Relaxed structures from a DFT study of the (21-31) twin boundary in hcp Hf

They can include metastable forms and reference structures, such as a clean host or a free molecule. Learned potentials proposed many of the starting structures, and made any amorphous part.

One form of the boundary (Hf106), relaxed in r2SCAN:
106
Lattice="5.9747 0 0 2.5866 14.5998 0 0 0 27.3143" pbc="T T T"
Hf 1.184 3.881 0.073
Hf 2.453 10.838 0.741
Hf 4.171 3.525 0.806
Hf 7.091 13.654 0.849
Hf 2.866 6.371 1.054
Hf 4.095 13.285 1.699
Hf 5.874 6.027 1.941
Hf 6.213 1.538 2.042
Hf 4.524 8.862 1.994
Hf 3.188 1.216 2.788
Hf 1.528 8.49 2.949
Hf 6.275 11.348 2.875
Hf 2.108 4.101 3.054
Hf 5.143 3.73 3.935
Hf 3.337 10.995 3.857
Hf 7.894 13.841 3.889
Hf 3.771 6.604 4.096
Hf 4.832 13.473 4.709
Hf 6.765 6.189 5.14
Hf 1.168 1.708 5.305
Hf 5.413 9.024 5.266
Hf 4.151 1.454 5.719
Hf 7.059 11.596 5.749
Hf 2.854 4.142 5.892
Hf 2.459 8.786 5.879
Hf 2.621 13.937 7.006
Hf 4.397 6.791 7.127
Hf 3.977 11.217 7.169
Hf 5.463 3.756 7.254
Hf 5.626 13.799 7.551
Hf 2.726 2.105 8.245
Hf 1.906 5.294 8.254
Hf 6.893 8.408 8.372
Hf 6.883 11.376 8.534
Hf 5.842 1.5 9.218
Hf 4.041 8.994 9.294
Hf 3.845 13.204 9.664
Hf 5.557 6.339 9.803
Hf 4.048 3.796 10.275
Hf 6.997 13.686 10.403
Hf 2.605 6.584 10.632
Hf 2.369 10.918 10.886
Hf 1.057 3.856 11.031
Hf 2.335 1.122 11.349
Hf 5.344 11.221 11.359
Hf 6.553 8.54 11.594
Hf 5.321 1.524 12.265
Hf 3.594 8.721 12.548
Hf 4.877 5.864 12.609
Hf 3.219 13.26 12.623
Hf 3.093 3.459 13.442
Hf 6.214 13.602 13.387
Hf 1.843 6.314 13.511
Hf 7.377 10.719 13.73
Hf 6.108 3.762 14.398
Hf 1.47 0.946 14.506
Hf 4.39 11.075 14.463
Hf 5.696 8.229 14.711
Hf 4.466 1.314 15.357
Hf 2.688 8.573 15.598
Hf 4.037 5.738 15.651
Hf 2.348 13.062 15.699
Hf 5.374 13.384 16.445
Hf 2.286 3.252 16.532
Hf 7.033 6.11 16.607
Hf 6.453 10.499 16.711
Hf 0.667 0.759 17.546
Hf 5.225 3.605 17.514
Hf 3.418 10.87 17.592
Hf 4.791 7.996 17.754
Hf 3.729 1.127 18.366
Hf 1.796 8.411 18.797
Hf 3.149 5.576 18.923
Hf 7.393 12.892 18.962
Hf 1.503 3.004 19.406
Hf 4.41 13.146 19.376
Hf 6.102 5.814 19.537
Hf 5.707 10.457 19.549
Hf 5.94 0.663 20.664
Hf 4.585 3.383 20.826
Hf 4.164 7.808 20.784
Hf 3.098 10.844 20.911
Hf 2.936 0.801 21.208
Hf 6.656 9.305 21.912
Hf 5.836 12.495 21.902
Hf 1.668 6.192 22.029
Hf 1.678 3.223 22.192
Hf 2.719 13.1 22.875
Hf 4.52 5.606 22.951
Hf 4.716 1.396 23.321
Hf 3.004 8.26 23.46
Hf 4.513 10.804 23.932
Hf 1.565 0.914 24.06
Hf 5.956 8.016 24.289
Hf 6.192 3.682 24.543
Hf 7.505 10.744 24.688
Hf 3.217 3.379 25.017
Hf 6.226 13.478 25.006
Hf 2.009 6.06 25.251
Hf 3.24 13.076 25.923
Hf 4.968 5.879 26.205
Hf 5.342 1.34 26.28
Hf 3.684 8.736 26.266
Hf 2.347 0.998 27.045
Hf 5.469 11.14 27.099
Hf 6.718 8.286 27.168

One form of the boundary (Hf106), relaxed in r2SCAN:
106
Lattice="5.9747 0 0 2.5866 14.5998 0 0 0 27.3462" pbc="T T T"
Hf 5.977 0.089 0.633
Hf 4.192 7.363 0.613
Hf 2.785 10.251 0.691
Hf 4.618 2.933 0.765
Hf 5.703 9.84 1.507
Hf 1.624 2.55 1.816
Hf 6.27 5.381 1.998
Hf 4.584 12.68 2.029
Hf 1.953 7.96 2.537
Hf 7.57 12.432 2.498
Hf 3.688 0.51 2.559
Hf 3.313 5.126 2.566
Hf 5.238 3.136 3.826
Hf 3.476 10.322 3.773
Hf 4.824 7.583 3.913
Hf 0.291 0.133 4.009
Hf 6.477 10.178 4.339
Hf 2.759 1.619 4.955
Hf 6.134 13.101 4.992
Hf 1.78 4.75 5.061
Hf 1.757 7.738 5.29
Hf 4.912 5.333 6.001
Hf 3.272 12.48 5.992
Hf 4.68 9.581 6.423
Hf 6.414 2.651 6.506
Hf 4.872 0.108 7.132
Hf 1.853 10.05 7.183
Hf 3.475 2.924 7.317
Hf 3.232 7.27 7.594
Hf 1.889 0.216 7.803
Hf 6.197 7.577 8.09
Hf 5.747 12.082 8.134
Hf 1.454 4.876 8.277
Hf 2.747 12.458 9.073
Hf 4.486 5.069 9.22
Hf 5.739 2.195 9.348
Hf 4.039 9.611 9.37
Hf 2.723 2.641 10.181
Hf 7.025 9.951 10.188
Hf 6.509 14.378 10.263
Hf 2.269 7.072 10.402
Hf 0.949 0.08 11.167
Hf 5.269 7.444 11.189
Hf 4.858 11.876 11.322
Hf 6.587 4.567 11.386
Hf 3.599 4.933 12.223
Hf 7.835 12.228 12.21
Hf 4.88 2.071 12.4
Hf 3.185 9.401 12.438
Hf 1.928 2.372 13.239
Hf 6.187 9.787 13.298
Hf 1.41 6.901 13.376
Hf 5.638 14.12 13.367
Hf 4.369 7.237 14.286
Hf 2.585 14.511 14.306
Hf 5.776 4.349 14.364
Hf 3.944 11.667 14.438
Hf 2.858 4.76 15.18
Hf 6.938 12.05 15.489
Hf 3.978 1.92 15.703
Hf 2.291 9.219 15.671
Hf 0.991 2.167 16.171
Hf 6.609 6.64 16.21
Hf 5.248 9.474 16.239
Hf 4.874 14.09 16.232
Hf 5.085 4.278 17.446
Hf 3.323 11.464 17.499
Hf 3.738 7.016 17.586
Hf 8.271 14.467 17.682
Hf 2.084 4.422 18.012
Hf 5.802 12.981 18.629
Hf 2.427 1.498 18.665
Hf 6.782 9.849 18.734
Hf 6.805 6.861 18.963
Hf 5.29 2.12 19.665
Hf 3.65 9.266 19.675
Hf 3.881 5.019 20.096
Hf 2.148 11.948 20.179
Hf 3.689 14.492 20.805
Hf 6.708 4.55 20.856
Hf 5.087 11.676 20.99
Hf 5.329 7.33 21.267
Hf 6.673 14.384 21.476
Hf 2.815 2.518 21.807
Hf 2.364 7.023 21.763
Hf 7.107 9.723 21.95
Hf 5.815 2.142 22.746
Hf 4.075 9.531 22.893
Hf 4.522 4.988 23.043
Hf 2.822 12.405 23.021
Hf 2.053 0.222 23.936
Hf 1.536 4.649 23.861
Hf 5.838 11.959 23.854
Hf 6.292 7.527 24.075
Hf 7.612 14.52 24.84
Hf 3.292 7.155 24.862
Hf 3.703 2.724 24.995
Hf 1.975 10.033 25.059
Hf 0.726 2.372 25.883
Hf 4.962 9.666 25.896
Hf 5.376 5.199 26.111
Hf 3.682 12.529 26.073
Hf 6.633 12.228 26.912
Hf 2.924 0.48 27.04
Hf 2.374 4.812 26.971
Hf 7.151 7.699 27.049

One form of the boundary (Hf106), relaxed in r2SCAN:
106
Lattice="5.9747 0 0 2.5866 14.5998 0 0 0 27.3461" pbc="T T T"
Hf 0.726 2.372 0.79
Hf 4.962 9.667 0.803
Hf 5.376 5.199 1.018
Hf 3.682 12.529 0.98
Hf 6.633 12.228 1.819
Hf 2.924 0.48 1.947
Hf 2.375 4.812 1.878
Hf 7.151 7.699 1.956
Hf 5.977 0.089 2.886
Hf 4.192 7.363 2.866
Hf 2.785 10.251 2.944
Hf 4.618 2.933 3.018
Hf 5.703 9.84 3.76
Hf 1.624 2.55 4.069
Hf 6.27 5.381 4.251
Hf 4.584 12.68 4.283
Hf 3.688 0.51 4.813
Hf 3.313 5.126 4.819
Hf 1.953 7.96 4.79
Hf 7.57 12.433 4.751
Hf 3.476 10.322 6.026
Hf 5.238 3.136 6.079
Hf 4.824 7.583 6.166
Hf 0.291 0.133 6.262
Hf 6.477 10.178 6.592
Hf 2.759 1.62 7.208
Hf 6.134 13.101 7.246
Hf 1.78 4.751 7.314
Hf 1.757 7.739 7.543
Hf 3.272 12.48 8.245
Hf 4.912 5.333 8.255
Hf 4.68 9.581 8.676
Hf 6.414 2.651 8.759
Hf 4.872 0.107 9.386
Hf 1.853 10.05 9.436
Hf 3.475 2.924 9.57
Hf 3.232 7.27 9.847
Hf 1.889 0.216 10.056
Hf 6.197 7.577 10.343
Hf 5.747 12.082 10.387
Hf 1.454 4.876 10.531
Hf 2.747 12.458 11.326
Hf 4.486 5.069 11.473
Hf 5.739 2.195 11.601
Hf 4.039 9.611 11.623
Hf 2.723 2.641 12.434
Hf 7.025 9.951 12.441
Hf 6.509 14.378 12.516
Hf 2.269 7.072 12.655
Hf 0.949 0.08 13.42
Hf 5.269 7.444 13.443
Hf 6.586 4.567 13.639
Hf 4.858 11.876 13.576
Hf 3.599 4.933 14.476
Hf 7.835 12.228 14.464
Hf 4.88 2.071 14.653
Hf 3.185 9.401 14.691
Hf 1.928 2.372 15.492
Hf 1.41 6.901 15.629
Hf 6.187 9.787 15.551
Hf 5.638 14.12 15.621
Hf 4.369 7.237 16.539
Hf 5.776 4.349 16.617
Hf 2.584 14.511 16.559
Hf 3.944 11.667 16.691
Hf 2.858 4.76 17.433
Hf 6.938 12.05 17.742
Hf 2.291 9.219 17.924
Hf 3.977 1.92 17.956
Hf 0.991 2.167 18.424
Hf 6.609 6.64 18.464
Hf 5.248 9.474 18.492
Hf 4.874 14.09 18.486
Hf 5.085 4.278 19.699
Hf 3.738 7.016 19.839
Hf 3.323 11.463 19.752
Hf 8.271 14.467 19.935
Hf 2.084 4.422 20.265
Hf 2.427 1.498 20.919
Hf 5.802 12.98 20.881
Hf 6.782 9.849 20.987
Hf 6.805 6.861 21.216
Hf 5.29 2.12 21.918
Hf 3.65 9.266 21.928
Hf 3.882 5.019 22.349
Hf 2.148 11.949 22.432
Hf 6.708 4.55 23.109
Hf 3.689 14.492 23.059
Hf 5.087 11.676 23.243
Hf 5.33 7.33 23.52
Hf 6.673 14.384 23.729
Hf 2.364 7.023 24.016
Hf 2.815 2.518 24.06
Hf 7.107 9.723 24.204
Hf 5.815 2.142 25
Hf 4.075 9.531 25.146
Hf 4.522 4.988 25.296
Hf 2.822 12.405 25.274
Hf 1.536 4.649 26.114
Hf 5.838 11.959 26.107
Hf 2.053 0.222 26.189
Hf 6.292 7.527 26.328
Hf 3.292 7.156 27.116
Hf 7.613 14.52 27.093
Hf 3.703 2.724 27.249
Hf 1.975 10.033 27.312

One form of the boundary (Hf54), relaxed in r2SCAN:
{"group": "P2_1/m", "cell": {"a": 5.975, "b": 28.0, "c": 7.494, "beta": 103.07}, "sites": [["Hf", "2e", 0.0403, 0.25, 0.5515], ["Hf", "2e", 0.0582, 0.75, 0.0426], ["Hf", "2e", 0.4471, 0.75, 0.3832], ["Hf", "4f", 0.0237, 0.5594, 0.7086], ["Hf", "4f", 0.0931, 0.1237, 0.9929], ["Hf", "4f", 0.1244, 0.5513, 0.319], ["Hf", "4f", 0.1842, 0.6715, 0.7401], ["Hf", "4f", 0.2165, 0.1326, 0.5995], ["Hf", "4f", 0.2518, 0.659, 0.3337], ["Hf", "4f", 0.2557, 0.0145, 0.0249], ["Hf", "4f", 0.3192, 0.1962, 0.2935], ["Hf", "4f", 0.3571, 0.0212, 0.6322], ["Hf", "4f", 0.4157, 0.5935, 0.0529], ["Hf", "4f", 0.4207, 0.1977, 0.9115], ["Hf", "4f", 0.4938, 0.0883, 0.3383]]}

One form of the boundary (Hf52), relaxed in r2SCAN:
{"group": "P2_1/c", "cell": {"a": 7.494, "b": 26.854, "c": 5.975, "beta": 103.07}, "sites": [["Hf", "4e", 0.0083, 0.1401, 0.8808], ["Hf", "4e", 0.0207, 0.2327, 0.5098], ["Hf", "4e", 0.0211, 0.5183, 0.7546], ["Hf", "4e", 0.0374, 0.0969, 0.3953], ["Hf", "4e", 0.2735, 0.6742, 0.3246], ["Hf", "4e", 0.2893, 0.5606, 0.4783], ["Hf", "4e", 0.3142, 0.7104, 0.8162], ["Hf", "4e", 0.3144, 0.053, 0.1297], ["Hf", "4e", 0.3246, 0.1644, 0.2873], ["Hf", "4e", 0.3394, 0.5923, 0.9917], ["Hf", "4e", 0.3657, 0.23, 0.9085], ["Hf", "4e", 0.3666, 0.0207, 0.6401], ["Hf", "4e", 0.4, 0.1303, 0.7902]]}

One form of the boundary (Hf52), relaxed in r2SCAN:
{"group": "P2_1/c", "cell": {"a": 7.494, "b": 26.854, "c": 5.975, "beta": 103.07}, "sites": [["Hf", "4e", 0.1001, 0.6303, 0.21], ["Hf", "4e", 0.1334, 0.5207, 0.36], ["Hf", "4e", 0.1349, 0.7299, 0.0921], ["Hf", "4e", 0.1606, 0.0923, 0.0083], ["Hf", "4e", 0.1753, 0.6643, 0.7124], ["Hf", "4e", 0.1855, 0.2104, 0.1832], ["Hf", "4e", 0.1856, 0.553, 0.8703], ["Hf", "4e", 0.2106, 0.0605, 0.5216], ["Hf", "4e", 0.2261, 0.1741, 0.6751], ["Hf", "4e", 0.4626, 0.5969, 0.6048], ["Hf", "4e", 0.479, 0.0183, 0.2455], ["Hf", "4e", 0.4792, 0.7325, 0.4915], ["Hf", "4e", 0.4917, 0.6402, 0.1192]]}

One form of the boundary (Hf106), relaxed in r2SCAN:
106
Lattice="7.6688 -7.2999 0 4.2807 7.2999 0 0 0 27.3606" pbc="T T T"
Hf 7.447 -5.13 0.771
Hf 5.716 2.184 0.805
Hf 4.448 5.038 0.907
Hf 6.086 -2.281 1.002
Hf 9.055 -2.56 1.881
Hf 3.148 -2.526 2.027
Hf 7.795 0.141 2.149
Hf 1.888 0.151 2.372
Hf 10.828 -0.107 2.549
Hf 4.845 -0.013 2.794
Hf 3.472 2.799 2.768
Hf 5.193 -4.616 2.894
Hf 8.061 -4.921 3.741
Hf 6.33 2.376 3.743
Hf 6.529 -2.09 4.145
Hf 4.792 5.151 4.083
Hf 9.397 0.458 4.872
Hf 9.378 -2.494 5.092
Hf 3.287 -1.346 5.104
Hf 2.832 1.939 5.353
Hf 8.25 2.978 5.74
Hf 0.49 0.163 6.132
Hf 6.439 0.357 6.148
Hf 6.962 -4.234 6.318
Hf 5.311 3.253 6.448
Hf 5.008 -2.109 7.526
Hf 3.686 0.556 7.542
Hf 9.646 0.719 7.609
Hf 3.303 5.185 7.579
Hf 7.971 -1.837 8.106
Hf 2.026 -1.851 8.245
Hf 1.618 2.627 8.341
Hf 7.518 2.622 8.647
Hf 6.31 -4.263 9.381
Hf 4.557 2.996 9.419
Hf 7.639 -7.123 9.496
Hf 5.961 0.135 9.509
Hf 2.925 0.525 10.419
Hf 10.074 -2.364 10.504
Hf 8.904 0.501 10.48
Hf 4.123 -2.326 10.569
Hf 7.112 -1.999 11.396
Hf 5.414 5.294 11.387
Hf 8.423 -4.837 11.538
Hf 6.712 2.434 11.625
Hf 5.4 -4.484 12.442
Hf 3.732 2.814 12.461
Hf 5.068 -0.03 12.641
Hf 11.038 -0.016 12.624
Hf 2.091 0.326 13.428
Hf 8.073 0.322 13.55
Hf 9.238 -2.566 13.573
Hf 3.273 -2.56 13.654
Hf 6.233 -2.184 14.485
Hf 4.502 5.13 14.451
Hf 7.501 -5.038 14.587
Hf 5.864 2.281 14.683
Hf 2.894 2.56 15.561
Hf 8.801 2.526 15.707
Hf 4.154 -0.141 15.83
Hf 10.061 -0.151 16.052
Hf 1.121 0.107 16.229
Hf 8.478 -2.799 16.448
Hf 7.105 0.013 16.474
Hf 6.757 4.616 16.574
Hf 5.62 -2.376 17.423
Hf 3.889 4.921 17.421
Hf 7.157 -5.151 17.764
Hf 5.421 2.09 17.825
Hf 2.552 -0.458 18.553
Hf 8.662 1.346 18.784
Hf 2.572 2.494 18.772
Hf 9.117 -1.939 19.033
Hf 3.699 -2.978 19.42
Hf 5.51 -0.357 19.829
Hf 11.459 -0.163 19.812
Hf 4.987 4.234 19.998
Hf 6.639 -3.253 20.128
Hf 8.263 -0.556 21.222
Hf 6.941 2.109 21.206
Hf 8.647 -5.185 21.259
Hf 2.304 -0.719 21.29
Hf 3.979 1.837 21.787
Hf 9.924 1.851 21.926
Hf 10.332 -2.627 22.021
Hf 4.432 -2.622 22.328
Hf 7.393 -2.996 23.1
Hf 5.64 4.263 23.061
Hf 5.988 -0.135 23.189
Hf 4.311 7.123 23.176
Hf 9.024 -0.525 24.099
Hf 3.045 -0.501 24.16
Hf 7.827 2.326 24.249
Hf 1.876 2.364 24.184
Hf 6.535 -5.294 25.067
Hf 4.838 1.999 25.076
Hf 3.527 4.837 25.219
Hf 5.237 -2.434 25.305
Hf 8.217 -2.814 26.141
Hf 6.55 4.484 26.122
Hf 0.912 0.016 26.304
Hf 6.882 0.03 26.321
Hf 9.859 -0.326 27.108
Hf 3.876 -0.322 27.23
Hf 2.712 2.566 27.253
Hf 8.676 2.56 27.334

One form of the boundary (Hf48), relaxed in r2SCAN:
{"group": "P2_1/m", "cell": {"a": 5.975, "b": 24.98, "c": 7.494, "beta": 103.07}, "sites": [["Hf", "2e", 0.049, 0.25, 0.5636], ["Hf", "2e", 0.1475, 0.25, 0.1756], ["Hf", "2e", 0.4275, 0.25, 0.8988], ["Hf", "2e", 0.4546, 0.75, 0.4684], ["Hf", "4f", 0.0085, 0.0987, 0.1603], ["Hf", "4f", 0.1186, 0.6065, 0.4569], ["Hf", "4f", 0.1386, 0.0244, 0.8658], ["Hf", "4f", 0.185, 0.6836, 0.1522], ["Hf", "4f", 0.2417, 0.0199, 0.4779], ["Hf", "4f", 0.3136, 0.1413, 0.9005], ["Hf", "4f", 0.3164, 0.6856, 0.7668], ["Hf", "4f", 0.3497, 0.1443, 0.4887], ["Hf", "4f", 0.3687, 0.5564, 0.1838], ["Hf", "4f", 0.4781, 0.5634, 0.7914]]}

The cleaved cell (Hf106, net moment 2.8 μB), relaxed in r2SCAN:
106
Lattice="5.9747 0 0 2.5866 14.5998 0 0 0 40.3143" pbc="T T F"
Hf 1.981 4.27 6.922
Hf 6.279 11.542 6.936
Hf 2.981 1.239 7.023
Hf 7.247 8.542 7.059
Hf 6.11 1.793 7.754
Hf 4.395 9.09 7.782
Hf 5.64 6.165 7.95
Hf 3.968 13.446 7.955
Hf 2.633 6.453 8.787
Hf 6.936 13.748 8.758
Hf 3.997 3.647 8.951
Hf 2.306 10.945 8.999
Hf 1.018 3.992 9.748
Hf 5.31 11.276 9.762
Hf 2.256 1.103 9.917
Hf 6.509 8.404 9.959
Hf 5.277 1.502 10.761
Hf 3.547 8.795 10.815
Hf 4.827 5.944 10.96
Hf 3.156 13.233 10.962
Hf 6.163 13.585 11.829
Hf 1.848 6.295 11.885
Hf 3.12 3.438 11.969
Hf 7.383 10.722 12.041
Hf 6.101 3.802 12.838
Hf 4.377 11.073 12.854
Hf 1.434 0.918 12.98
Hf 5.673 8.215 13.036
Hf 4.434 1.302 13.826
Hf 2.682 8.579 13.933
Hf 4.014 5.752 14.083
Hf 2.329 13.049 14.088
Hf 5.361 13.36 14.897
Hf 2.249 3.257 14.995
Hf 7.02 6.135 15
Hf 6.45 10.482 15.074
Hf 5.202 3.603 15.94
Hf 0.635 0.737 15.99
Hf 3.408 10.873 15.986
Hf 4.771 8.017 16.131
Hf 3.699 1.124 16.816
Hf 1.789 8.413 17.189
Hf 3.128 5.581 17.337
Hf 7.386 12.885 17.375
Hf 4.4 13.141 17.811
Hf 1.473 3.003 17.85
Hf 6.083 5.826 17.926
Hf 5.699 10.456 17.927
Hf 5.916 0.652 19.095
Hf 4.565 3.382 19.246
Hf 4.156 7.82 19.183
Hf 3.109 10.836 19.333
Hf 2.914 0.796 19.655
Hf 6.64 9.337 20.312
Hf 5.823 12.48 20.32
Hf 1.645 6.205 20.419
Hf 1.657 3.228 20.62
Hf 2.712 13.086 21.306
Hf 4.492 5.615 21.353
Hf 4.705 1.389 21.752
Hf 2.983 8.286 21.863
Hf 4.507 10.833 22.408
Hf 1.549 0.909 22.495
Hf 5.93 8.022 22.67
Hf 6.169 3.691 22.953
Hf 7.497 10.744 23.129
Hf 3.196 3.381 23.416
Hf 6.215 13.478 23.441
Hf 1.979 6.07 23.637
Hf 3.229 13.099 24.377
Hf 4.92 5.891 24.594
Hf 5.329 1.357 24.707
Hf 3.675 8.761 24.688
Hf 2.343 1.001 25.473
Hf 6.706 8.308 25.526
Hf 5.459 11.173 25.556
Hf 1.167 3.899 25.773
Hf 4.127 3.542 26.539
Hf 2.435 10.857 26.497
Hf 7.101 13.665 26.631
Hf 2.83 6.385 26.786
Hf 4.105 13.315 27.492
Hf 5.828 6.04 27.609
Hf 4.56 8.916 27.701
Hf 6.23 1.584 27.757
Hf 3.233 1.223 28.522
Hf 1.574 8.567 28.631
Hf 6.256 11.408 28.696
Hf 2.007 4.084 28.811
Hf 4.959 3.735 29.632
Hf 3.262 11.02 29.598
Hf 7.94 13.898 29.747
Hf 3.734 6.605 29.834
Hf 6.72 6.264 30.579
Hf 4.941 13.513 30.583
Hf 1.099 1.758 30.801
Hf 5.345 9.047 30.799
Hf 4.089 1.524 31.575
Hf 2.353 8.639 31.663
Hf 7.153 11.615 31.707
Hf 2.84 4.425 31.838
Hf 5.699 3.834 32.532
Hf 4.738 6.853 32.647
Hf 4.211 11.361 32.611
Hf 2.819 14.19 32.675
Hf 5.833 13.66 33.393

The cleaved cell (Hf106, net moment 0.8 μB), relaxed in r2SCAN:
106
Lattice="5.9747 0 0 2.5866 14.5998 0 0 0 40.3143" pbc="T T F"
Hf 6.335 11.461 6.844
Hf 7.272 8.593 6.988
Hf 4.415 9.072 7.653
Hf 6.27 1.708 7.774
Hf 5.724 6.229 7.817
Hf 3.889 13.276 7.848
Hf 6.971 13.745 8.606
Hf 3.922 3.546 8.747
Hf 2.705 6.512 8.677
Hf 2.347 10.963 8.944
Hf 0.942 3.919 9.597
Hf 5.342 11.273 9.645
Hf 2.325 1.105 9.817
Hf 6.505 8.398 9.862
Hf 5.315 1.495 10.591
Hf 3.537 8.747 10.702
Hf 4.827 5.889 10.798
Hf 3.175 13.219 10.825
Hf 1.853 6.269 11.722
Hf 6.19 13.563 11.693
Hf 3.136 3.42 11.777
Hf 7.402 10.703 11.948
Hf 6.12 3.796 12.704
Hf 4.39 11.045 12.711
Hf 1.457 0.902 12.838
Hf 5.686 8.174 12.902
Hf 4.447 1.287 13.671
Hf 2.687 8.548 13.802
Hf 4.013 5.718 13.918
Hf 2.359 13.037 13.952
Hf 2.274 3.229 14.84
Hf 5.387 13.345 14.75
Hf 7.024 6.098 14.852
Hf 6.445 10.451 14.944
Hf 0.654 0.715 15.844
Hf 5.222 3.583 15.785
Hf 3.401 10.847 15.849
Hf 4.776 7.984 15.989
Hf 3.718 1.103 16.667
Hf 1.789 8.384 17.041
Hf 3.139 5.554 17.183
Hf 7.392 12.861 17.249
Hf 1.487 2.981 17.698
Hf 4.407 13.113 17.658
Hf 6.091 5.802 17.79
Hf 5.7 10.429 17.788
Hf 5.937 0.631 18.952
Hf 4.158 7.797 19.038
Hf 4.58 3.357 19.101
Hf 3.11 10.816 19.194
Hf 2.933 0.771 19.502
Hf 6.643 9.307 20.171
Hf 5.829 12.458 20.178
Hf 1.654 6.18 20.279
Hf 1.672 3.201 20.47
Hf 4.501 5.596 21.205
Hf 2.716 13.064 21.166
Hf 4.714 1.365 21.603
Hf 2.991 8.264 21.719
Hf 1.563 0.884 22.346
Hf 4.516 10.809 22.264
Hf 5.936 8.002 22.535
Hf 6.181 3.666 22.799
Hf 7.504 10.716 22.993
Hf 3.209 3.358 23.271
Hf 6.228 13.451 23.303
Hf 1.99 6.049 23.49
Hf 3.243 13.07 24.238
Hf 4.934 5.868 24.448
Hf 3.677 8.737 24.546
Hf 5.346 1.325 24.556
Hf 2.36 0.974 25.322
Hf 6.705 8.281 25.402
Hf 5.465 11.141 25.421
Hf 1.179 3.879 25.614
Hf 4.151 3.507 26.372
Hf 2.438 10.834 26.362
Hf 7.112 13.637 26.49
Hf 2.849 6.362 26.628
Hf 4.122 13.277 27.359
Hf 5.831 6.024 27.468
Hf 0.274 1.543 27.603
Hf 4.542 8.893 27.578
Hf 3.267 1.197 28.384
Hf 1.546 8.523 28.489
Hf 2.017 4.072 28.607
Hf 6.266 11.371 28.582
Hf 5.008 3.721 29.463
Hf 3.27 10.991 29.496
Hf 7.974 13.839 29.592
Hf 3.707 6.62 29.676
Hf 4.948 13.49 30.429
Hf 6.689 6.185 30.563
Hf 1.196 1.743 30.66
Hf 5.363 9.036 30.694
Hf 4.177 1.408 31.396
Hf 2.846 4.186 31.607
Hf 2.364 8.712 31.566
Hf 7.113 11.645 31.617
Hf 5.838 3.886 32.485
Hf 4.159 11.301 32.472
Hf 4.517 6.832 32.586
Hf 2.874 14.169 32.649
Hf 5.707 13.701 33.325
Hf 1.611 6.143 33.401
Hf 2.198 2.051 33.47
